Relaxed point defects in AgCuHgSnSe4 (I-4)

Each is one defect in a periodic cell, named by the atoms that it adds and removes. Nearby atoms may have rearranged, and its site needn't be the most stable one. Unless it was free, the lattice is the bulk crystal's, which may come from another functional.

Se in place of one Ag atom (Ag5Cu6Hg6Se25Sn6, charge +3), loosely relaxed in r2SCAN:
48
Lattice="2.9283 -8.7849 -6.1502 2.9283 8.7849 -6.1502 8.7849 -2.9283 6.1502" pbc="T T T"
Se 5.861 -0.053 -11.722
Cu 5.908 -2.928 -9.153
Cu 5.819 2.952 -9.186
Sn 8.861 -0.152 -9.122
Se 4.399 -4.274 -7.833
Se 4.448 1.579 -7.755
Se 7.275 -1.6 -7.695
Hg 6 -5.751 -6.336
Ag 8.736 -3.087 -6.105
Hg 5.816 0.005 -6.078
Hg 11.735 -0.028 -6.109
Ag 2.964 3.011 -6.148
Se 4.245 -1.475 -4.534
Se 10.108 -1.466 -4.536
Se 7.426 1.429 -4.507
Se 4.309 4.477 -4.477
Se 4.309 -7.308 -4.352
Se 7.325 -4.518 -4.441
Se 13.252 -4.445 -4.328
Cu 2.908 0.009 -3.185
Cu 8.785 -5.871 -3.067
Cu 8.793 0.005 -3.126
Sn 5.891 2.96 -3.101
Sn 5.803 -2.918 -3.044
Sn 11.607 -2.82 -2.951
Se 10.169 -10.309 -1.762
Se 1.572 -1.347 -1.768
Se 10.29 1.338 -1.752
Se 7.4 -7.276 -1.681
Se 7.365 -1.341 -1.695
Se 4.357 1.338 -1.733
Se 7.394 4.543 -1.678
Se 4.329 -4.502 -1.647
Se 10.111 -4.453 -1.648
Hg 8.719 2.768 -0.231
Ag 5.875 -5.91 -0.064
Ag 11.644 -5.858 -0.085
Hg 2.889 -2.906 -0.025
Ag 5.897 0.081 -0.028
Hg 8.701 -2.851 0.054
Se 10.363 -7.383 1.622
Se 7.198 -4.384 1.602
Se 4.5 -1.489 1.576
Se 10.362 -1.459 1.588
Se 7.269 1.595 1.619
Sn 8.825 -5.824 2.996
Cu 5.888 -2.889 2.99
Sn 8.779 0.007 3.021

Se in place of one Ag atom (Ag5Cu6Hg6Se25Sn6, charge +1), loosely relaxed in r2SCAN:
48
Lattice="2.9283 -8.7849 -6.1502 2.9283 8.7849 -6.1502 8.7849 -2.9283 6.1502" pbc="T T T"
Cu 5.812 -2.879 -9.158
Sn 8.75 -0.071 -9.135
Cu 5.788 2.85 -9.136
Se 4.443 -4.323 -7.775
Se 7.288 -1.632 -7.708
Se 4.392 1.543 -7.695
Ag 8.737 2.843 -6.288
Hg 5.765 -5.964 -6.112
Ag 8.756 -3.087 -6.073
Hg 5.904 0.008 -6.12
Hg 5.955 5.795 -6.016
Hg 11.472 0.034 -5.904
Se 4.33 -1.487 -4.549
Se 7.422 1.44 -4.476
Se 4.267 4.494 -4.455
Se 7.34 -4.534 -4.435
Se 13.355 -4.284 -4.386
Se 10.082 -1.557 -4.387
Se 4.27 -7.328 -4.35
Cu 3.076 0.097 -3.246
Cu 8.744 5.788 -3.178
Cu 8.816 -5.864 -3.074
Sn 5.858 -2.939 -3.056
Sn 11.606 2.859 -3.135
Sn 5.869 2.968 -3.077
Cu 8.767 -0.009 -3.046
Sn 11.701 -2.992 -2.936
Se 1.635 -1.382 -1.947
Se 7.451 -7.324 -1.666
Se 4.268 -4.461 -1.669
Se 4.341 1.413 -1.69
Se 7.387 4.504 -1.655
Se 10.138 -4.526 -1.575
Se 7.331 -1.359 -1.64
Se 10.113 1.42 -1.626
Ag 11.672 -5.926 0.01
Hg 8.736 -2.898 0.023
Ag 5.867 0.098 -0.024
Ag 11.693 0.124 -0.018
Hg 8.915 3.147 0.117
Se 7.176 -4.422 1.557
Se 10.36 -1.471 1.585
Se 7.265 1.578 1.606
Se 10.33 -7.432 1.693
Se 4.508 -1.425 1.653
Sn 8.847 0.081 2.975
Se 7.261 -1.572 4.317
Se 9.117 -2.643 5.414

Se in place of one Ag atom (Ag5Cu6Hg6Se25Sn6, charge +2, atomic moments summing to 0.8 μB), loosely relaxed in r2SCAN:
48
Lattice="2.9283 -8.7849 -6.1502 2.9283 8.7849 -6.1502 8.7849 -2.9283 6.1502" pbc="T T T"
Se 5.926 -0.09 -11.61
Cu 5.901 -2.97 -9.108
Sn 8.881 -0.146 -9.107
Cu 5.812 2.976 -9.143
Se 4.355 -4.29 -7.813
Se 7.304 -1.618 -7.693
Se 4.44 1.578 -7.738
Hg 5.974 -5.754 -6.352
Hg 5.853 -0.004 -6.112
Ag 2.971 3.025 -6.128
Ag 8.745 -3.089 -6.035
Se 4.266 -1.449 -4.544
Se 10.14 -1.436 -4.542
Se 7.417 1.443 -4.508
Se 4.316 4.507 -4.479
Se 7.297 -4.546 -4.429
Se 4.327 -7.289 -4.285
Se 13.238 -4.462 -4.269
Cu 2.914 0.022 -3.193
Cu 8.784 -5.877 -3.053
Sn 5.803 -2.906 -3.06
Cu 8.806 0.024 -3.132
Sn 5.877 2.97 -3.11
Sn 11.606 -2.815 -2.949
Se 1.499 -1.318 -1.815
Se 7.361 -1.329 -1.715
Se 4.359 1.347 -1.737
Se 10.292 1.349 -1.746
Se 7.373 4.559 -1.682
Se 7.429 -7.292 -1.642
Se 4.315 -4.455 -1.629
Se 10.122 -4.459 -1.642
Hg 8.739 2.813 -0.248
Ag 5.84 -5.92 -0.097
Hg 2.817 -2.82 -0.074
Hg 8.907 -8.931 -0.05
Ag 11.622 -5.85 -0.022
Hg 8.687 -2.855 0.023
Ag 5.906 0.087 -0.007
Se 10.345 -7.43 1.616
Se 7.181 -4.397 1.567
Se 4.488 -1.491 1.565
Se 10.351 -1.462 1.568
Se 7.285 1.625 1.609
Sn 8.808 -5.842 2.954
Cu 5.86 -2.917 2.96
Sn 8.775 0.007 2.986
Se 7.308 -1.599 4.333

Se in place of one Cu atom (Ag6Cu5Hg6Se25Sn6, charge +1), relaxed in r2SCAN:
48
Lattice="2.9283 -8.7849 -6.1502 2.9283 8.7849 -6.1502 8.7849 -2.9283 6.1502" pbc="T T T"
Se 5.262 2.328 -9.561
Cu 5.802 -2.97 -9.253
Sn 8.853 -0.074 -9.203
Se 7.219 -1.562 -7.859
Se 4.417 -4.271 -7.781
Se 4.197 1.311 -7.674
Hg 11.577 -0.117 -6.268
Ag 8.743 -2.901 -6.194
Hg 5.935 -5.702 -6.143
Ag 2.944 -2.911 -6.067
Ag 2.922 3.098 -6.044
Hg 6.187 -0.114 -5.942
Se 4.476 -7.522 -4.677
Se 13.224 -4.464 -4.488
Se 4.372 -1.388 -4.491
Se 10.11 -1.433 -4.489
Se 7.523 1.562 -4.475
Se 4.393 4.536 -4.486
Se 7.456 -4.398 -4.444
Cu 8.751 -5.91 -3.067
Sn 11.528 -3.1 -3.123
Cu 2.981 0.043 -3.103
Cu 8.84 0.08 -3.081
Sn 5.858 2.961 -3.052
Sn 5.962 -2.823 -3.012
Cu 8.803 5.839 -3.038
Se 4.432 -4.362 -1.755
Se 7.302 -7.216 -1.652
Se 1.613 -1.351 -1.667
Se 10.256 1.417 -1.656
Se 10.226 -10.365 -1.646
Se 10.107 -4.584 -1.585
Se 7.468 -1.248 -1.634
Se 4.342 1.412 -1.646
Se 7.379 4.494 -1.629
Ag 5.86 -5.676 -0.064
Ag 11.661 5.702 -0.073
Hg 3.107 -2.919 -0.031
Hg 8.808 -2.861 0.023
Ag 5.845 0.025 -0.013
Hg 8.746 2.887 0.001
Se 10.087 -7.261 1.552
Se 7.239 -4.28 1.663
Se 4.577 -1.519 1.688
Se 10.38 -1.466 1.667
Se 7.224 1.489 1.683
Sn 8.768 -5.72 3.146
Sn 8.796 0.003 3.099

Se in place of one Hg atom (Ag6Cu6Hg5Se25Sn6, charge +2), relaxed in r2SCAN:
48
Lattice="2.9283 -8.7849 -6.1502 2.9283 8.7849 -6.1502 8.7849 -2.9283 6.1502" pbc="T T T"
Cu 5.802 -2.951 -9.281
Se 7.253 -1.54 -7.954
Se 4.495 1.498 -7.923
Se 4.392 -4.248 -7.801
Se 5.805 -0.095 -6.64
Hg 5.873 -5.706 -6.151
Ag 8.719 -2.919 -6.136
Hg 5.875 5.823 -6.116
Ag 3.015 -2.87 -6.026
Ag 8.73 2.846 -6.035
Se 13.249 -4.462 -4.576
Se 4.334 -7.25 -4.53
Se 10.159 -1.4 -4.523
Se 4.287 4.413 -4.489
Se 7.389 -4.389 -4.424
Se 4.278 -1.346 -4.356
Se 7.382 1.381 -4.387
Sn 5.965 -8.682 -3.158
Sn 11.628 -3.026 -3.175
Cu 2.999 -5.827 -3.079
Sn 11.734 2.904 -3.073
Cu 8.806 5.834 -3.064
Cu 8.783 -5.832 -3.028
Sn 5.816 -2.903 -2.997
Cu 2.897 0.041 -2.98
Cu 8.758 -0.019 -3.048
Sn 5.841 2.915 -3.028
Se 10.25 -10.37 -1.679
Se 10.217 1.337 -1.662
Se 7.38 -7.199 -1.609
Se 4.376 -4.525 -1.589
Se 10.226 -4.521 -1.621
Se 1.529 -1.419 -1.638
Se 7.382 -1.396 -1.597
Se 4.309 1.411 -1.584
Se 7.331 4.541 -1.648
Hg 8.855 -8.81 -0.045
Hg 8.796 -2.959 0.04
Ag 0.058 -0.002 0.015
Ag 5.847 0.001 -0.014
Ag 11.72 -0.032 -0.022
Hg 8.708 2.89 -0.048
Se 10.358 -7.4 1.67
Se 7.239 -4.385 1.678
Se 4.52 -1.526 1.67
Se 10.345 -1.504 1.673
Se 7.186 1.522 1.664
Sn 8.782 0.024 3.06

Se in place of one Hg atom (Ag6Cu6Hg5Se25Sn6, charge +1, atomic moments summing to 0.8 μB), relaxed in r2SCAN:
48
Lattice="2.9283 -8.7849 -6.1502 2.9283 8.7849 -6.1502 8.7849 -2.9283 6.1502" pbc="T T T"
Cu 5.807 -3.001 -9.335
Se 7.241 -1.543 -8.031
Se 4.475 1.532 -8.008
Se 4.411 -4.237 -7.8
Se 5.673 -0.18 -6.774
Ag 8.664 -2.857 -6.171
Ag 2.967 2.842 -6.173
Hg 5.888 -5.715 -6.146
Hg 5.87 5.81 -6.135
Ag 3.027 -2.858 -6.007
Ag 8.721 2.809 -5.987
Se 13.234 -4.447 -4.563
Se 4.344 -7.253 -4.542
Se 10.108 -1.371 -4.524
Se 4.316 4.368 -4.504
Se 7.407 -4.377 -4.429
Se 7.324 1.349 -4.39
Se 4.349 -1.358 -4.345
Sn 5.97 -8.679 -3.153
Sn 11.599 -2.999 -3.19
Cu 3.035 -5.785 -3.111
Cu 8.792 -5.818 -3.035
Sn 5.841 -2.905 -2.98
Cu 2.942 0.021 -2.978
Cu 8.733 0.015 -3.022
Sn 5.873 2.911 -3.013
Sn 11.732 2.909 -3.039
Cu 8.808 5.841 -3.049
Se 10.24 -10.343 -1.667
Se 7.375 -7.176 -1.611
Se 4.404 -4.539 -1.577
Se 10.241 -4.513 -1.611
Se 1.532 -1.401 -1.623
Se 7.4 -1.403 -1.568
Se 10.227 1.329 -1.631
Se 4.329 1.416 -1.573
Se 7.327 4.554 -1.62
Hg 8.823 -8.792 -0.03
Ag 0.029 -0.001 0.01
Ag 5.851 -0.003 0.006
Hg 8.72 2.898 -0.041
Hg 8.801 -2.974 0.066
Se 10.347 -7.37 1.668
Se 7.23 -4.395 1.699
Se 4.509 -1.538 1.672
Se 10.359 -1.523 1.701
Se 7.204 1.516 1.676
Sn 8.801 0.027 3.073

Ag in place of one Se atom (Ag7Cu6Hg6Se23Sn6, charge +1), relaxed in r2SCAN:
48
Lattice="2.9283 -8.7849 -6.1502 2.9283 8.7849 -6.1502 8.7849 -2.9283 6.1502" pbc="T T T"
Cu 5.963 -2.917 -9.195
Cu 5.525 3.275 -8.932
Se 4.411 -4.249 -7.849
Se 7.433 -1.616 -7.799
Se 4.527 1.483 -7.785
Hg 5.904 -5.74 -6.266
Hg 6.02 -0.142 -6.154
Hg 11.615 -0.06 -6.157
Ag 8.852 2.828 -6.179
Ag 2.969 2.911 -6.206
Ag 8.799 -3.098 -6.034
Hg 5.899 5.904 -6.045
Ag 3.932 -7.06 -4.481
Se 4.3 -1.401 -4.515
Se 10.123 -1.445 -4.469
Se 7.414 1.422 -4.487
Se 4.306 4.403 -4.501
Se 7.33 -4.543 -4.409
Se 13.36 -4.397 -4.441
Sn 5.735 -8.674 -3.224
Cu 8.84 -5.926 -3.068
Sn 5.803 -2.913 -3.063
Sn 11.724 -2.906 -3.065
Cu 2.946 0.03 -3.092
Cu 8.778 0.026 -3.062
Sn 5.871 2.924 -3.067
Se 10.211 -10.286 -1.706
Se 7.382 -7.295 -1.713
Se 10.192 -4.468 -1.697
Se 1.575 -1.396 -1.672
Se 7.36 -1.38 -1.681
Se 10.235 1.371 -1.678
Se 7.393 4.481 -1.653
Se 4.354 -4.493 -1.598
Se 4.348 1.355 -1.645
Ag 11.536 5.705 -0.182
Ag 11.7 -5.796 -0.027
Hg 8.772 -2.922 -0.008
Ag 5.87 -0.019 0.01
Hg 8.876 2.971 -0.008
Se 10.325 -7.369 1.576
Se 7.234 -4.367 1.641
Se 10.365 -1.513 1.618
Se 7.281 1.528 1.599
Se 4.516 -1.481 1.708
Sn 8.818 0.012 3.009
Sn 8.802 -5.847 3.064
Cu 5.879 -2.955 3.055

Ag in place of one Se atom (Ag7Cu6Hg6Se23Sn6, charge -1), relaxed in r2SCAN:
48
Lattice="2.9283 -8.7849 -6.1502 2.9283 8.7849 -6.1502 8.7849 -2.9283 6.1502" pbc="T T T"
Ag 6.315 1.243 -10.057
Cu 6.013 -2.878 -9.214
Sn 8.659 0.152 -9.176
Cu 5.474 3.432 -8.839
Se 4.551 -4.315 -7.916
Se 4.644 1.43 -7.839
Se 7.491 -1.761 -7.676
Ag 3.051 -2.962 -6.286
Ag 3.11 2.964 -6.262
Hg 11.726 -0.048 -6.176
Hg 4.824 -6.576 -6.069
Hg 6.139 -0.295 -6.028
Ag 8.784 -3.285 -5.881
Se 7.077 -4.726 -4.574
Se 13.448 -4.313 -4.527
Se 10.169 -1.464 -4.515
Se 4.299 -1.444 -4.494
Se 7.455 1.453 -4.487
Se 4.395 4.467 -4.532
Cu 8.741 -5.783 -3.179
Sn 5.889 -2.998 -3.131
Sn 11.754 -2.924 -3.1
Cu 8.798 -0.007 -3.09
Cu 3.043 0.134 -3.106
Sn 5.867 2.928 -3.034
Se 10.216 -10.264 -1.821
Se 10.223 -4.494 -1.741
Se 7.356 -1.386 -1.703
Se 1.622 -1.348 -1.739
Se 10.289 1.375 -1.72
Se 7.427 4.514 -1.667
Se 7.51 -7.226 -1.642
Se 4.382 -4.428 -1.56
Se 4.26 1.554 -1.6
Ag 5.811 0.078 -0.121
Ag 5.966 -5.912 -0.026
Hg 8.852 -2.882 -0.045
Hg 8.918 2.979 -0.047
Hg 3.055 -2.757 0.113
Se 7.267 1.597 1.538
Se 10.331 -7.272 1.597
Se 7.246 -4.284 1.615
Se 10.415 -1.439 1.562
Se 4.522 -1.336 1.713
Sn 8.803 -5.762 3.038
Cu 5.822 -2.888 3.01
Sn 8.84 0.116 2.969
Ag 8.837 -2.858 5.932

Ag in place of one Se atom (Ag7Cu6Hg6Se23Sn6, charge -3), loosely relaxed in r2SCAN:
48
Lattice="2.9283 -8.7849 -6.1502 2.9283 8.7849 -6.1502 8.7849 -2.9283 6.1502" pbc="T T T"
Se 5.208 -1.633 -10.849
Ag 6.125 0.971 -10.107
Sn 8.596 0.103 -9.183
Cu 6.054 -3.022 -9.078
Cu 5.544 3.305 -8.909
Se 4.573 1.404 -7.88
Se 4.529 -4.332 -7.827
Se 7.485 -1.79 -7.629
Ag 2.994 -2.9 -6.265
Hg 6.084 -0.123 -6.172
Ag 3.159 2.966 -6.247
Hg 11.55 -0.057 -6.128
Hg 4.818 -6.592 -5.901
Ag 8.825 -3.229 -5.824
Se 7.11 -4.702 -4.535
Se 4.357 -1.406 -4.539
Se 9.923 -1.257 -4.486
Se 7.492 1.428 -4.478
Se 4.43 4.481 -4.518
Sn 11.703 -3.078 -3.439
Cu 3.125 0.209 -3.178
Cu 8.78 -5.777 -3.14
Sn 5.905 -2.95 -3.123
Sn 5.902 2.911 -3.081
Cu 8.705 5.863 -3.096
Cu 8.704 0.062 -2.933
Se 1.705 -1.35 -1.892
Se 10.155 -10.21 -1.809
Se 7.464 -7.239 -1.707
Se 10.292 1.368 -1.677
Se 10.144 -4.475 -1.644
Se 4.375 -4.405 -1.591
Se 7.3 -1.355 -1.603
Se 4.27 1.596 -1.596
Se 7.419 4.478 -1.599
Ag 5.951 -5.907 -0.054
Hg 8.845 -2.933 -0.009
Ag 5.804 0.191 -0.024
Hg 9.123 3.152 0.009
Hg 2.994 -2.716 0.07
Se 7.348 1.697 1.542
Se 10.329 -7.329 1.587
Se 10.388 -1.394 1.573
Se 7.217 -4.318 1.669
Se 4.512 -1.357 1.712
Sn 8.813 -5.819 3.031
Sn 8.828 0.151 3
Ag 8.877 -2.863 5.725

Ag in place of one Hg atom (Ag7Cu6Hg5Se24Sn6, charge -1), relaxed in r2SCAN:
48
Lattice="2.9283 -8.7849 -6.1502 2.9283 8.7849 -6.1502 8.7849 -2.9283 6.1502" pbc="T T T"
Cu 5.907 -2.922 -9.217
Sn 8.766 -0.031 -9.208
Cu 5.847 2.917 -9.223
Se 4.447 -4.288 -7.812
Se 7.243 -1.51 -7.799
Se 4.476 1.522 -7.798
Ag 8.731 -2.919 -6.187
Ag 2.948 2.892 -6.18
Hg 5.875 -5.854 -6.147
Ag 2.951 -2.901 -6.125
Ag 14.628 -2.933 -6.136
Ag 5.849 -0.001 -6.144
Hg 11.676 0.008 -6.139
Ag 8.754 2.882 -6.11
Hg 5.862 5.828 -6.14
Se 4.318 -7.283 -4.498
Se 7.401 -4.424 -4.476
Se 13.262 -4.439 -4.468
Se 4.34 -1.398 -4.504
Se 10.134 -1.439 -4.502
Se 7.367 1.374 -4.495
Se 4.306 4.402 -4.494
Cu 8.79 -5.853 -3.077
Sn 5.814 -2.913 -3.081
Sn 11.731 -2.886 -3.052
Cu 2.937 -0.03 -3.088
Cu 8.792 0.019 -3.083
Sn 5.896 2.908 -3.089
Sn 11.716 2.925 -3.064
Se 10.198 -10.334 -1.658
Se 7.357 -7.228 -1.672
Se 4.349 -4.51 -1.653
Se 10.216 -4.483 -1.669
Se 1.514 -1.374 -1.651
Se 7.373 -1.382 -1.669
Se 4.342 1.383 -1.673
Se 10.203 1.375 -1.652
Se 7.367 4.492 -1.651
Hg 8.79 -2.927 -0.009
Ag 5.85 0 -0.024
Hg 8.794 2.955 0.009
Se 10.332 -7.363 1.657
Se 7.238 -4.362 1.653
Se 4.487 -1.509 1.654
Se 10.338 -1.511 1.669
Se 7.233 1.495 1.651
Cu 5.861 -2.934 3.073
Sn 8.79 0.005 3.087

Ag in place of one Sn atom (Ag7Cu6Hg6Se24Sn5, charge -3), loosely relaxed in r2SCAN:
48
Lattice="2.9283 -8.7849 -6.1502 2.9283 8.7849 -6.1502 8.7849 -2.9283 6.1502" pbc="T T T"
Cu 5.86 -2.961 -9.246
Sn 8.793 -0.036 -9.217
Cu 5.842 2.924 -9.19
Se 4.477 -4.293 -7.753
Se 7.245 -1.56 -7.83
Se 4.44 1.533 -7.768
Hg 5.968 -6.059 -6.238
Ag 8.761 -2.946 -6.155
Hg 11.71 -0.025 -6.155
Ag 8.76 2.891 -6.163
Hg 6.066 0.112 -6.064
Hg 5.642 5.797 -6.043
Se 4.308 -7.279 -4.454
Se 7.363 -4.453 -4.497
Se 13.283 -4.443 -4.471
Se 10.179 -1.451 -4.486
Se 4.325 -1.414 -4.532
Se 7.503 1.43 -4.454
Se 4.215 4.409 -4.475
Cu 8.811 -5.86 -3.113
Sn 5.814 -2.943 -3.079
Sn 11.757 -2.924 -3.079
Cu 2.947 -0.002 -3.073
Cu 8.804 -0.012 -3.124
Ag 5.868 2.947 -3.052
Cu 8.792 5.857 -3.057
Sn 11.654 2.901 -3.041
Se 10.237 -10.319 -1.684
Se 7.395 -7.232 -1.688
Se 10.206 -4.472 -1.68
Se 1.502 -1.385 -1.72
Se 7.376 -1.389 -1.694
Se 4.367 1.27 -1.69
Se 7.362 4.594 -1.667
Se 4.308 -4.453 -1.626
Se 10.142 1.36 -1.645
Hg 8.693 3.123 -0.088
Ag 11.7 -5.855 0.006
Hg 8.765 -2.905 0.009
Ag 0.024 -0.009 -0.003
Ag 5.851 -0.005 -0.004
Ag 11.697 0.034 0
Se 7.221 -4.354 1.645
Se 7.282 1.508 1.622
Se 10.313 -7.369 1.673
Se 4.473 -1.527 1.653
Se 10.334 -1.514 1.669
Sn 8.829 0.054 3.092

Ag in place of one Sn atom (Ag7Cu6Hg6Se24Sn5, charge -2, atomic moments summing to 0.8 μB), relaxed in r2SCAN:
48
Lattice="2.9283 -8.7849 -6.1502 2.9283 8.7849 -6.1502 8.7849 -2.9283 6.1502" pbc="T T T"
Cu 5.867 -2.964 -9.251
Sn 8.79 -0.034 -9.225
Cu 5.843 2.93 -9.188
Se 4.484 -4.306 -7.757
Se 7.25 -1.572 -7.817
Se 4.446 1.531 -7.766
Hg 5.966 -6.058 -6.213
Ag 8.771 -2.956 -6.166
Ag 8.759 2.887 -6.18
Ag 2.927 -2.932 -6.146
Hg 6.049 0.096 -6.059
Hg 5.648 5.811 -6.062
Se 4.297 -7.284 -4.451
Se 7.37 -4.452 -4.496
Se 13.288 -4.444 -4.469
Se 4.325 -1.416 -4.531
Se 10.168 -1.448 -4.494
Se 7.492 1.446 -4.457
Se 4.22 4.393 -4.488
Cu 8.806 -5.861 -3.108
Sn 5.819 -2.942 -3.08
Sn 11.746 -2.93 -3.057
Cu 2.96 0.003 -3.073
Cu 8.8 -0.009 -3.119
Sn 11.661 2.911 -3.052
Ag 5.877 2.965 -3.041
Se 10.236 -10.317 -1.686
Se 7.385 -7.236 -1.686
Se 10.2 -4.483 -1.671
Se 1.503 -1.38 -1.719
Se 7.368 -1.386 -1.683
Se 4.363 1.293 -1.693
Se 7.383 4.588 -1.664
Se 4.311 -4.449 -1.626
Se 10.133 1.373 -1.645
Hg 8.676 3.1 -0.052
Hg 8.795 -8.797 -0.013
Hg 8.777 -2.904 0.02
Ag 0.022 -0.003 -0.011
Ag 5.837 0.003 -0.008
Ag 11.695 0.04 -0.028
Se 7.214 -4.356 1.641
Se 7.269 1.497 1.63
Se 10.316 -7.369 1.675
Se 4.464 -1.533 1.652
Se 10.348 -1.51 1.664
Cu 5.867 -2.927 3.084
Sn 8.832 0.044 3.086

Cu in place of one Se atom (Ag6Cu7Hg6Se23Sn6, charge +1), relaxed in r2SCAN:
48
Lattice="2.9283 -8.7849 -6.1502 2.9283 8.7849 -6.1502 8.7849 -2.9283 6.1502" pbc="T T T"
Cu 6.411 1.222 -9.905
Cu 5.948 -2.994 -9.18
Sn 8.657 0.023 -9.247
Se 4.794 1.391 -8.026
Se 4.556 -4.44 -7.735
Se 7.44 -1.76 -7.727
Ag 3.194 2.915 -6.353
Ag 3.073 -8.577 -6.152
Hg 11.67 -0.05 -6.185
Hg 6.151 -0.252 -5.987
Ag 8.788 -3.298 -5.946
Hg 4.865 -6.344 -5.63
Se 7.057 -4.674 -4.577
Se 13.469 -4.383 -4.534
Se 10.15 -1.49 -4.535
Se 4.27 -1.408 -4.526
Se 7.482 1.472 -4.485
Se 4.362 4.405 -4.523
Cu 8.742 -5.804 -3.22
Sn 11.768 -2.959 -3.156
Sn 5.843 -2.93 -3.122
Cu 8.802 -0.013 -3.101
Cu 3.033 0.145 -3.093
Sn 5.851 2.891 -3.012
Cu 2.634 -5.357 -2.894
Se 7.397 -7.264 -1.755
Se 10.183 -4.455 -1.769
Se 10.269 -10.281 -1.734
Se 7.356 -1.371 -1.705
Se 1.57 -1.282 -1.707
Se 10.312 1.327 -1.731
Se 7.437 4.489 -1.682
Se 4.336 -4.398 -1.597
Se 4.228 1.557 -1.561
Ag 11.798 -5.803 -0.205
Ag 5.93 -5.889 -0.103
Ag 5.827 0.109 -0.122
Hg 8.942 2.927 -0.064
Hg 8.853 -2.839 -0.019
Hg 2.937 -2.771 0.092
Se 10.281 -7.205 1.517
Se 7.215 -4.284 1.582
Se 10.449 -1.425 1.554
Se 7.302 1.569 1.578
Se 4.525 -1.375 1.67
Cu 5.881 -2.874 3.03
Sn 8.872 0.08 2.994
Sn 8.775 -5.741 3.056

Cu in place of one Se atom (Ag6Cu7Hg6Se23Sn6, charge -1), loosely relaxed in r2SCAN:
48
Lattice="2.9283 -8.7849 -6.1502 2.9283 8.7849 -6.1502 8.7849 -2.9283 6.1502" pbc="T T T"
Cu 6.418 1.296 -9.931
Cu 5.977 -2.927 -9.233
Sn 8.571 0.155 -9.158
Se 4.804 1.396 -8.033
Se 4.548 -4.362 -7.889
Se 7.456 -1.807 -7.696
Ag 3.223 2.9 -6.384
Ag 3.06 -2.929 -6.313
Ag 3.04 -8.612 -6.138
Hg 6.162 -0.313 -6.022
Ag 8.795 -3.282 -5.902
Hg 4.744 -6.428 -5.834
Se 7.084 -4.716 -4.571
Se 13.43 -4.377 -4.559
Se 4.375 4.42 -4.554
Se 10.179 -1.464 -4.54
Se 4.295 -1.431 -4.492
Se 7.448 1.45 -4.484
Cu 8.744 -5.798 -3.159
Sn 11.776 -2.935 -3.152
Sn 5.891 -2.98 -3.13
Cu 8.8 -0.02 -3.097
Cu 3.033 0.144 -3.092
Sn 5.836 2.899 -3.022
Cu 2.622 -5.314 -2.836
Se 10.23 -4.472 -1.76
Se 7.474 -7.233 -1.657
Se 7.359 -1.382 -1.694
Se 1.576 -1.281 -1.7
Se 10.315 1.345 -1.733
Se 7.423 4.47 -1.672
Se 4.371 -4.405 -1.572
Se 4.226 1.563 -1.562
Hg 8.805 -8.852 -0.081
Ag 5.784 0.068 -0.107
Hg 8.907 2.913 -0.058
Ag 5.952 -5.894 -0.032
Hg 8.861 -2.885 -0.033
Hg 2.998 -2.736 0.112
Se 10.286 -7.207 1.548
Se 10.454 -1.428 1.527
Se 7.223 -4.264 1.615
Se 7.264 1.559 1.561
Se 4.459 -1.32 1.737
Cu 5.79 -2.872 3.023
Sn 8.854 0.075 2.975
Sn 8.792 -5.728 3.05
Se 7.33 -1.54 4.354

Cu in place of one Se atom (Ag6Cu7Hg6Se23Sn6, charge -3), loosely relaxed in r2SCAN:
48
Lattice="2.9283 -8.7849 -6.1502 2.9283 8.7849 -6.1502 8.7849 -2.9283 6.1502" pbc="T T T"
Se 5.437 -1.612 -10.778
Cu 6.035 0.66 -10.02
Sn 8.446 0.003 -9.251
Cu 6.163 -3.144 -9.008
Se 4.693 1.342 -8.026
Se 4.58 -4.416 -7.758
Se 7.55 -1.859 -7.557
Ag 3.013 -2.904 -6.293
Ag 3.254 2.914 -6.348
Hg 6.08 -0.166 -6.187
Hg 11.412 0.036 -6.159
Ag 8.949 -3.255 -5.743
Hg 4.264 -6.287 -5.389
Se 7.092 -4.672 -4.568
Se 4.351 -1.401 -4.54
Se 7.509 1.428 -4.5
Se 4.501 4.386 -4.528
Se 10.007 -1.278 -4.402
Sn 11.724 -3.179 -3.44
Cu 8.735 -5.776 -3.178
Cu 3.128 0.225 -3.169
Cu 2.783 -5.647 -3.086
Sn 5.922 -2.926 -3.119
Sn 5.956 2.864 -3.034
Cu 8.715 0.081 -2.922
Se 1.658 -1.264 -1.865
Se 10.106 -10.13 -1.832
Se 7.331 -7.269 -1.828
Se 4.323 -4.405 -1.692
Se 10.333 1.382 -1.663
Se 10.093 -4.498 -1.626
Se 7.282 -1.319 -1.581
Se 4.288 1.611 -1.59
Se 7.477 4.466 -1.59
Ag 5.909 -5.882 -0.123
Hg 8.859 -2.886 -0.007
Hg 2.98 -2.73 0.012
Hg 9.28 3.252 0.042
Ag 5.819 0.29 0.054
Se 10.247 -7.271 1.547
Se 7.185 -4.298 1.626
Se 10.424 -1.364 1.551
Se 7.427 1.767 1.559
Se 4.467 -1.355 1.674
Sn 8.792 -5.757 3.024
Cu 5.781 -2.894 3.02
Sn 8.86 0.16 3.004
Ag 8.757 -2.775 5.756
